Relaxed point defects in WRe4C3 (P-6m2)

Each is one defect in a periodic cell, named by the atoms that it adds and removes. Nearby atoms may have rearranged, and its site needn't be the most stable one. Unless it was free, the lattice is the bulk crystal's, which may come from another functional.

Cu in place of one W atom (C36CuRe48W11), relaxed in PBEsol:
96
Lattice="-8.5406 -4.9309 0 8.5406 -4.9309 0 0 0 12.6719" pbc="T T T"
W -2.826 -8.224 0.001
Cu 0.003 -8.217 0.001
W 2.831 -8.224 0.001
W -4.259 -5.756 0.001
W -1.406 -5.764 0.001
W 1.41 -5.764 0.001
W 4.264 -5.757 0.001
W -7.118 -5.732 0.001
W 7.123 -5.731 0.001
W -2.844 -3.286 0.001
W 0.003 -3.275 0.001
W 2.849 -3.286 0.001
C -5.685 -6.577 1.434
C -2.838 -6.577 1.433
C 2.843 -6.577 1.433
C -4.262 -4.111 1.434
C -1.421 -4.1 1.434
C 1.426 -4.1 1.434
C 4.267 -4.111 1.434
C -2.85 -1.646 1.434
C 0.003 -1.634 1.433
C 0.003 -6.509 1.496
C -7.059 -4.14 1.496
C 7.064 -4.14 1.496
Re 0.002 -8.217 2.742
Re -7.103 -5.758 2.812
Re -4.266 -5.753 2.815
Re 4.271 -5.752 2.815
Re -1.42 -5.738 2.812
Re 1.425 -5.738 2.812
Re -5.68 -3.293 2.812
Re -2.844 -3.286 2.816
Re 0.003 -3.283 2.815
Re 2.85 -3.286 2.816
Re 5.685 -3.293 2.813
Re -1.433 -0.827 2.813
Re -1.42 -9.038 4.94
Re 1.425 -9.038 4.939
Re -5.689 -6.569 4.948
Re -2.837 -6.577 4.948
Re 0.003 -6.574 4.939
Re 2.842 -6.577 4.948
Re 5.694 -6.569 4.948
Re -4.27 -4.111 4.948
Re -1.417 -4.108 4.948
Re 1.422 -4.108 4.948
Re 4.275 -4.111 4.948
Re 0.003 -1.634 4.948
C -2.841 -8.22 6.337
C 0.003 -8.217 6.337
C -4.262 -5.754 6.337
C -1.416 -5.753 6.337
C 1.421 -5.753 6.336
C 4.267 -5.755 6.337
C -7.113 -5.746 6.337
C 7.119 -5.746 6.337
C -5.695 -3.289 6.336
C -2.844 -3.286 6.337
C 0.003 -3.28 6.337
C 2.849 -3.286 6.337
Re -1.42 -9.038 7.734
Re -5.689 -6.569 7.725
Re -2.837 -6.577 7.726
Re 0.003 -6.574 7.734
Re 2.842 -6.577 7.726
Re 5.695 -6.569 7.725
Re -7.115 -4.107 7.734
Re -4.27 -4.111 7.725
Re -1.417 -4.108 7.725
Re 1.422 -4.108 7.725
Re 4.275 -4.111 7.725
Re 0.003 -1.634 7.726
Re 0.003 -8.217 9.932
Re -7.103 -5.758 9.861
Re -4.266 -5.752 9.859
Re 4.271 -5.752 9.859
Re -1.42 -5.738 9.861
Re 1.426 -5.738 9.861
Re -5.679 -3.293 9.861
Re -2.844 -3.286 9.857
Re 0.003 -3.283 9.859
Re 2.85 -3.286 9.857
Re 5.685 -3.293 9.861
Re -1.433 -0.827 9.861
C -5.685 -6.577 11.24
C -2.838 -6.577 11.241
C 2.843 -6.577 11.24
C 0.003 -6.509 11.178
C -7.059 -4.14 11.178
C -4.261 -4.111 11.24
C -1.421 -4.1 11.24
C 1.426 -4.1 11.24
C 4.267 -4.111 11.24
C 7.064 -4.14 11.178
C -2.85 -1.646 11.24
C 0.003 -1.634 11.241

Cu in place of one Re atom (C36CuRe47W12), relaxed in PBEsol:
96
Lattice="-8.5406 -4.9309 0 8.5406 -4.9309 0 0 0 12.6719" pbc="T T T"
W -2.847 -8.216 0.002
W -1.425 -5.754 0.002
W 1.423 -5.759 0.004
W 4.272 -5.754 0.002
W -4.276 -5.75 0.004
W -2.847 -3.285 0.002
W 0.002 -3.288 0.002
W 2.845 -3.288 0.002
W -1.418 -0.819 0.004
C -1.42 -9.03 1.447
C -2.854 -6.57 1.447
C -0.007 -6.582 1.447
C 2.854 -6.582 1.447
C -7.117 -4.109 1.422
C -4.273 -4.099 1.447
C -1.423 -4.109 1.442
C 1.423 -4.117 1.447
C 4.27 -4.109 1.442
C -2.84 -1.64 1.447
C 0.01 -1.646 1.447
C 2.837 -1.646 1.447
Re -2.85 -8.212 2.815
Re 0.012 -8.225 2.805
Re -1.43 -5.753 2.815
Re 1.423 -5.767 2.822
Re 4.277 -5.753 2.815
Re -7.117 -5.739 2.805
Re -4.283 -5.746 2.822
Re -5.706 -3.294 2.805
Re -2.843 -3.281 2.815
Re 0.003 -3.293 2.815
Re 2.844 -3.293 2.815
Re -1.411 -0.815 2.822
Re -2.855 -6.57 4.946
Re -0.005 -6.572 4.949
Re 2.852 -6.572 4.949
Cu -7.117 -4.109 4.942
Re -4.265 -4.106 4.949
Re -1.423 -4.109 4.947
Re 1.423 -4.118 4.946
Re 4.27 -4.109 4.947
Re 7.112 -4.106 4.949
Re -2.839 -1.639 4.946
Re 0 -1.65 4.949
Re 2.847 -1.65 4.949
C -2.851 -8.211 6.335
C -1.432 -5.752 6.335
C 1.423 -5.763 6.325
C 4.279 -5.752 6.335
C -4.279 -5.748 6.325
C -2.842 -3.28 6.335
C 0.004 -3.295 6.335
C 2.843 -3.295 6.335
C -1.415 -0.817 6.325
C -0.039 -8.195 6.38
C -5.654 -3.265 6.38
C 1.423 -0.867 6.38
Re -7.117 -4.109 7.646
Re -2.854 -6.57 7.725
Re -0.007 -6.57 7.721
Re 2.853 -6.57 7.721
Re -4.263 -4.106 7.721
Re -1.423 -4.109 7.724
Re 1.423 -4.118 7.725
Re 4.27 -4.109 7.724
Re 7.11 -4.106 7.721
Re 0 -1.652 7.721
Re 2.847 -1.652 7.721
Re -2.839 -1.639 7.725
Re 0.001 -8.219 9.849
Re -5.694 -3.288 9.849
Re 1.423 -0.821 9.849
Re -2.848 -8.215 9.858
Re -1.426 -5.753 9.858
Re 1.423 -5.759 9.864
Re 4.273 -5.753 9.858
Re -4.276 -5.749 9.864
Re -2.846 -3.285 9.858
Re 0.002 -3.289 9.858
Re 2.845 -3.289 9.858
Re -1.418 -0.819 9.864
C -1.422 -9.036 11.228
C -2.851 -6.572 11.232
C -0.003 -6.578 11.228
C 2.85 -6.578 11.228
C -7.117 -4.109 11.221
C -4.271 -4.105 11.228
C -1.423 -4.109 11.228
C 1.423 -4.114 11.232
C 4.27 -4.109 11.228
C -2.842 -1.641 11.232
C 0.004 -1.645 11.228
C 2.843 -1.645 11.228
W 0 -8.218 12.667
W -5.694 -3.287 12.667
W 1.423 -0.822 12.667

Cu in place of one C atom (C35CuRe48W12), relaxed in PBEsol:
96
Lattice="-8.5406 -4.9309 0 8.5406 -4.9309 0 0 0 12.6719" pbc="T T T"
W 0.003 -8.217 0.001
W -7.112 -5.751 0.001
W -4.266 -5.752 0.001
W 4.271 -5.752 0.001
W 7.117 -5.751 0.001
W -1.42 -5.749 0.001
W 1.425 -5.749 0.001
W -5.69 -3.288 0.001
W -2.844 -3.286 0.001
W 0.003 -3.284 0.001
W 2.849 -3.286 0.001
W 5.695 -3.288 0.001
C -5.683 -6.576 1.438
C -2.841 -6.575 1.434
C 0.003 -6.569 1.44
C 2.846 -6.575 1.434
C 5.688 -6.576 1.438
C -7.111 -4.109 1.44
C -4.261 -4.113 1.438
C -1.419 -4.099 1.438
C 1.425 -4.099 1.438
C 4.266 -4.113 1.438
C 7.117 -4.109 1.44
C 0.003 -1.638 1.434
Re 0.003 -8.217 2.807
Re -4.261 -5.755 2.809
Re 4.267 -5.755 2.809
Re -1.427 -5.738 2.793
Re 1.432 -5.738 2.793
Re -5.676 -3.287 2.793
Re -2.844 -3.286 2.812
Re 0.003 -3.279 2.809
Re 2.849 -3.286 2.812
Re 5.682 -3.287 2.793
Re -1.43 -0.832 2.793
Re 1.435 -0.832 2.793
Re -5.681 -6.577 4.945
Re -2.834 -6.579 4.946
Re 2.839 -6.579 4.946
Re 5.686 -6.577 4.945
Re 0.003 -6.459 4.862
Re -7.016 -4.164 4.862
Re 7.021 -4.164 4.862
Re -4.259 -4.114 4.945
Re -1.419 -4.097 4.945
Re 1.424 -4.097 4.945
Re 4.265 -4.114 4.945
Re 0.003 -1.63 4.946
Cu 0.003 -8.217 6.337
C -4.258 -5.757 6.337
C 4.264 -5.757 6.337
C -7.102 -5.744 6.337
C -1.408 -5.744 6.337
C 1.413 -5.744 6.337
C 7.107 -5.744 6.337
C -5.691 -3.301 6.337
C -2.844 -3.286 6.337
C 0.003 -3.275 6.337
C 2.849 -3.286 6.337
C 5.696 -3.301 6.337
Re -5.681 -6.577 7.729
Re -2.834 -6.579 7.727
Re 2.839 -6.579 7.727
Re 5.686 -6.577 7.729
Re -4.26 -4.115 7.729
Re -1.419 -4.097 7.729
Re 1.424 -4.097 7.729
Re 4.265 -4.115 7.729
Re 0.003 -1.63 7.727
Re 0.003 -6.459 7.812
Re -7.016 -4.164 7.812
Re 7.021 -4.164 7.812
Re 0.003 -8.217 9.867
Re -4.261 -5.755 9.865
Re 4.267 -5.755 9.865
Re -1.427 -5.738 9.881
Re 1.432 -5.738 9.881
Re -5.676 -3.287 9.881
Re -2.844 -3.286 9.862
Re 0.003 -3.279 9.865
Re 2.849 -3.286 9.862
Re 5.682 -3.287 9.881
Re -1.43 -0.832 9.881
Re 1.435 -0.832 9.881
C -5.683 -6.576 11.236
C -2.841 -6.575 11.24
C 0.003 -6.569 11.234
C 2.846 -6.575 11.24
C 5.688 -6.576 11.236
C -7.111 -4.109 11.234
C -4.261 -4.113 11.236
C -1.419 -4.099 11.236
C 1.425 -4.099 11.236
C 4.266 -4.113 11.236
C 7.117 -4.109 11.234
C 0.003 -1.638 11.24
